Relaxed structures from a DFT study of an O vacancy in a stack of amorphous SiO2 between Ru(0001) electrodes with 1.1 more O per nm²

They can include metastable forms and reference structures, such as a clean host or a free molecule. Learned potentials proposed many of the starting structures, and made any amorphous part.

A periodic cell (O73Ru75Si36), relaxed in r2SCAN:
184
Lattice="9.7515 0 0 0.3751 9.7442 0 0.5397 -0.2174 29.5115" pbc="T T T"
Ru 2.285 1.184 0.004
Ru 7.566 2.493 0.039
Ru 0.405 3.152 0
Ru 3.093 3.803 0.025
Ru 5.713 4.433 0.043
Ru 1.252 5.74 0.041
Ru 3.788 6.323 0.014
Ru 4.591 8.911 0.049
Ru 9.457 0.484 0.054
Ru 6.467 6.992 0.055
Ru 9.094 7.678 0.061
Ru 1.954 8.357 0.088
Ru 7.217 9.596 0.064
Ru 1.949 2.699 2.048
Ru 1.198 0.109 2.101
Ru 3.822 0.746 2.064
Ru 6.448 1.401 2.058
Ru 9.085 2.039 2.088
Ru 4.575 3.336 2.063
Ru 7.202 3.994 2.08
Ru 9.828 4.635 2.084
Ru 2.707 5.284 2.11
Ru 5.334 5.94 2.076
Ru 7.946 6.59 2.087
Ru 0.795 7.219 2.126
Ru 3.47 7.877 2.114
Ru 6.091 8.533 2.105
Ru 8.716 9.185 2.102
Ru 9.459 0.54 4.234
Ru 2.348 1.191 4.227
Ru 4.967 1.827 4.221
Ru 7.584 2.476 4.237
Ru 0.464 3.129 4.241
Ru 3.089 3.77 4.232
Ru 5.714 4.425 4.235
Ru 8.344 5.075 4.233
Ru 1.21 5.714 4.236
Ru 3.848 6.373 4.236
Ru 1.96 8.321 4.232
Ru 4.592 8.982 4.231
Ru 7.211 9.63 4.241
Ru 6.464 7.018 4.25
Ru 9.091 7.673 4.253
Ru 1.214 0.094 6.368
Ru 3.838 0.745 6.377
Ru 6.46 1.397 6.405
Ru 9.09 2.046 6.379
Ru 1.959 2.694 6.378
Ru 4.59 3.34 6.389
Ru 7.212 3.995 6.382
Ru 9.831 4.642 6.387
Ru 2.713 5.293 6.392
Ru 5.329 5.937 6.383
Ru 7.97 6.571 6.376
Ru 0.854 7.242 6.371
Ru 3.46 7.896 6.378
Ru 6.078 8.542 6.377
Ru 8.722 9.196 6.373
Ru 9.483 0.561 8.424
Ru 2.342 1.19 8.436
Ru 4.955 1.844 8.434
Ru 7.582 2.459 8.434
Ru 0.492 3.116 8.435
Ru 3.08 3.779 8.435
Ru 5.683 4.399 8.436
Ru 1.261 5.726 8.435
Ru 3.825 6.381 8.435
Ru 6.497 7.071 8.433
Ru 9.071 7.71 8.42
Ru 1.978 8.338 8.436
Ru 4.548 8.974 8.437
Ru 7.229 9.642 8.442
Ru 8.324 5.05 8.476
O 7.812 7.824 10.101
O 8.149 5.207 10.455
Si 7.98 6.616 11.211
O 6.607 6.661 12.08
O 9.283 6.897 12.164
O 5.161 8.879 12.516
O 2.348 0.448 13.02
O 4.129 6.441 12.997
Si 5.481 7.337 12.995
O 1.656 5.582 13.255
Si 3.925 0.141 13.456
Si 10.2 6.689 13.482
O 4.747 1.498 13.823
Si 3.16 5.506 13.9
O 1.193 8.091 13.858
O 3.874 4.043 14
Si 2.174 9.271 14.306
O 6.07 7.42 14.487
O 8.065 4.444 14.621
O 3.747 8.944 14.717
O 0.486 2.728 14.784
Si 4.299 2.715 14.834
Si 8.815 5.858 15.209
O 2.953 6.072 15.406
O 1.101 0.349 15.513
Si 9.092 3.571 15.548
O 2.999 2.146 15.571
Si 1.452 1.905 15.809
O 5.389 2.982 16.017
Si 6.306 7.291 16.063
O 9.802 4.942 16.163
O 7.802 6.673 16.172
O 6.326 8.746 16.748
O 8.528 2.61 16.754
O 5.154 6.38 16.774
Si 3.52 6.512 16.835
O 3.144 8.048 17.206
O 1.215 2.445 17.324
Si 5.628 2.744 17.62
O 6.317 1.303 17.913
O 2.801 5.655 18.022
Si 9.536 2.68 18.069
Si 6.229 9.529 18.154
O 6.577 3.857 18.29
O 4.204 2.846 18.39
O 4.335 -0.131 18.686
O 9.173 4.113 18.745
Si 3.415 8.675 18.676
O 2.162 9.591 19.049
O 7.329 6.082 19.245
O 9.585 1.589 19.27
Si 7.674 4.506 19.264
O 7.083 8.749 19.274
Si 2.869 5.998 19.625
O 3.694 7.413 19.688
Si 3.678 3.087 19.896
Si 1.218 1.048 19.963
O 2.283 2.276 20.108
Si 7.549 7.445 20.084
O 3.509 4.663 20.249
O 9.127 7.593 20.321
O 1.559 6.304 20.509
O 7.651 3.918 20.779
O 4.827 2.64 20.963
O 0.879 0.377 21.376
Si 10.064 6.82 21.381
O 6.803 7.267 21.518
O 9.364 5.51 22.033
Si 8.46 4.173 22.152
O 3.594 1.044 22.487
Si 4.669 2.254 22.514
O 9.369 2.91 22.642
O 10.279 7.894 22.577
Si 1.293 9.316 22.767
Si 6.705 7.884 23.008
O 7.762 9.141 23.083
O 5.988 1.628 23.197
O 5.229 8.502 23.209
O 7.336 4.358 23.288
O 2.701 8.731 23.291
O 4.158 3.508 23.415
Si 4.05 9.539 23.51
O 0.535 0.718 23.866
Si 6.951 0.642 24.039
Si 9.504 2.127 24.072
O 6.942 6.764 24.159
O 8.069 1.627 24.624
Si 7.062 5.21 24.625
Si 4.206 4.125 24.913
O 3.795 0.503 24.963
O 3.258 5.407 25.092
O 10.103 3.143 25.192
O 6.293 -0.168 25.265
O 5.706 4.607 25.28
O 8.238 4.992 25.703
O 3.639 2.981 25.953
Si 9.634 4.342 26.227
O 0.941 5.578 26.21
Si 3.821 1.425 26.277
O 2.721 7.671 26.32
Si 2.483 6.045 26.372
Si 5.97 -0.195 26.834
O 5.272 1.302 27.078
O 2.732 0.611 27.207
O 5.058 8.562 27.239
Si 3.346 8.663 27.477
O 7.692 9.217 27.589
O 9.48 3.742 27.734
O 3.052 5.459 27.793
Ru 5.47 1.639 29.497
Ru 8.878 4.83 29.506

A periodic cell (O73Ru75Si36), relaxed in HSE06:
184
Lattice="9.7515 0 0 0.3751 9.7442 0 0.5397 -0.2174 29.5115" pbc="T T T"
Ru 2.29 1.179 0.036
Ru 4.931 1.876 0.015
Ru 0.393 3.194 0.036
Ru 8.335 5.04 0.035
Ru 9.469 0.482 0.089
Ru 7.566 2.537 0.076
Ru 3.089 3.845 0.059
Ru 5.722 4.448 0.076
Ru 1.272 5.739 0.085
Ru 3.754 6.342 0.058
Ru 6.49 7.03 0.082
Ru 9.072 7.724 0.09
Ru 1.964 8.38 0.133
Ru 4.59 8.932 0.077
Ru 7.213 9.607 0.111
Ru 1.949 2.717 2.045
Ru 1.205 0.134 2.106
Ru 3.821 0.773 2.069
Ru 6.448 1.426 2.062
Ru 9.087 2.066 2.096
Ru 4.583 3.361 2.064
Ru 7.199 4.018 2.083
Ru 9.826 4.657 2.095
Ru 2.704 5.307 2.119
Ru 5.339 5.967 2.074
Ru 7.95 6.607 2.088
Ru 0.794 7.239 2.126
Ru 3.471 7.899 2.13
Ru 6.095 8.555 2.114
Ru 8.712 9.213 2.106
Ru 9.457 0.57 4.207
Ru 2.354 1.222 4.207
Ru 4.97 1.859 4.194
Ru 7.584 2.501 4.222
Ru 0.469 3.157 4.217
Ru 3.09 3.792 4.199
Ru 5.713 4.454 4.211
Ru 8.349 5.102 4.213
Ru 1.208 5.742 4.223
Ru 3.854 6.396 4.213
Ru 6.467 7.04 4.226
Ru 9.095 7.698 4.223
Ru 1.959 8.343 4.205
Ru 4.597 9.018 4.204
Ru 7.214 9.658 4.219
Ru 1.212 0.12 6.306
Ru 3.846 0.769 6.327
Ru 9.095 2.072 6.333
Ru 1.96 2.724 6.328
Ru 4.586 3.366 6.346
Ru 7.208 4.024 6.334
Ru 9.827 4.663 6.337
Ru 2.719 5.315 6.343
Ru 5.331 5.966 6.322
Ru 7.973 6.594 6.319
Ru 0.853 7.273 6.321
Ru 3.46 7.923 6.329
Ru 6.073 8.569 6.313
Ru 8.729 9.224 6.317
Ru 6.458 1.423 6.353
Ru 9.467 0.599 8.34
Ru 3.061 3.779 8.342
Ru 3.785 6.432 8.349
Ru 9.033 7.72 8.33
Ru 2.347 1.228 8.352
Ru 4.958 1.91 8.351
Ru 7.563 2.48 8.354
Ru 0.504 3.124 8.354
Ru 5.707 4.395 8.359
Ru 8.303 5.085 8.384
Ru 1.286 5.758 8.357
Ru 6.532 7.121 8.351
Ru 2.014 8.346 8.351
Ru 4.529 8.974 8.353
Ru 7.261 9.652 8.351
O 7.825 7.812 10.026
O 8.094 5.196 10.359
Si 7.979 6.598 11.133
O 6.629 6.69 12.035
O 9.298 6.829 12.085
O 5.133 8.87 12.479
O 2.335 0.441 12.982
O 4.18 6.4 12.996
Si 5.499 7.34 12.962
O 1.691 5.581 13.223
Si 3.905 0.126 13.43
Si 10.205 6.659 13.415
O 4.733 1.472 13.822
O 1.159 8.083 13.787
Si 3.183 5.491 13.893
O 3.874 4.019 14.02
Si 2.143 9.253 14.249
O 6.095 7.469 14.446
O 8.065 4.409 14.6
O 3.709 8.917 14.669
O 0.471 2.698 14.768
Si 4.29 2.683 14.843
Si 8.826 5.826 15.153
O 2.96 6.067 15.391
O 1.076 0.319 15.466
Si 9.088 3.546 15.537
O 2.983 2.106 15.554
Si 1.436 1.868 15.782
O 5.368 2.94 16.041
Si 6.335 7.3 16.016
O 9.8 4.922 16.126
O 7.82 6.663 16.101
O 8.53 2.593 16.749
O 5.175 6.395 16.718
O 6.377 8.737 16.734
Si 3.543 6.509 16.813
O 3.154 8.035 17.203
O 1.208 2.405 17.298
Si 5.64 2.713 17.64
O 6.341 1.277 17.922
O 2.851 5.64 18.006
Si 9.543 2.651 18.059
Si 6.261 9.499 18.145
O 6.59 3.825 18.312
O 4.233 2.81 18.433
O 9.18 4.081 18.736
Si 3.437 8.655 18.671
O 4.742 9.575 18.667
O 2.199 9.582 19.062
O 9.613 1.568 19.266
Si 7.692 4.474 19.282
O 7.339 6.046 19.286
O 7.103 8.712 19.267
Si 2.892 5.983 19.609
O 3.712 7.395 19.681
Si 3.694 3.073 19.927
Si 1.243 1.035 19.967
O 2.297 2.267 20.119
Si 7.559 7.423 20.103
O 3.521 4.652 20.248
O 9.135 7.571 20.332
O 1.573 6.292 20.476
O 7.7 3.89 20.798
O 4.821 2.635 21.018
O 0.914 0.374 21.386
Si 10.095 6.808 21.373
O 6.811 7.289 21.54
O 9.409 5.498 22.034
Si 8.499 4.17 22.172
O 3.595 1.057 22.566
Si 4.676 2.256 22.571
O 10.324 7.887 22.559
O 9.399 2.916 22.687
Si 1.317 9.315 22.777
Si 6.71 7.888 23.036
O 7.766 9.138 23.138
O 5.99 1.619 23.252
O 7.372 4.377 23.299
O 5.239 8.512 23.25
O 2.713 8.739 23.339
O 4.182 3.519 23.463
Si 4.061 9.543 23.573
O 0.534 0.71 23.874
Si 6.956 0.636 24.093
Si 9.518 2.12 24.107
O 6.948 6.763 24.178
Si 7.096 5.214 24.642
O 8.083 1.623 24.652
O 3.812 0.483 25.035
Si 4.247 4.121 24.964
O 10.11 3.124 25.244
O 3.306 5.4 25.165
O 6.311 -0.158 25.335
O 5.753 4.598 25.307
O 8.279 5.007 25.713
O 3.694 2.967 25.996
Si 3.855 1.415 26.341
Si 9.654 4.339 26.266
O 0.98 5.558 26.252
Si 2.515 6.038 26.433
O 2.756 7.661 26.381
Si 5.999 -0.196 26.908
O 5.299 1.3 27.154
O 2.761 0.615 27.276
O 5.081 8.571 27.322
Si 3.362 8.659 27.541
O 7.723 9.199 27.646
O 9.475 3.76 27.778
O 3.073 5.455 27.859
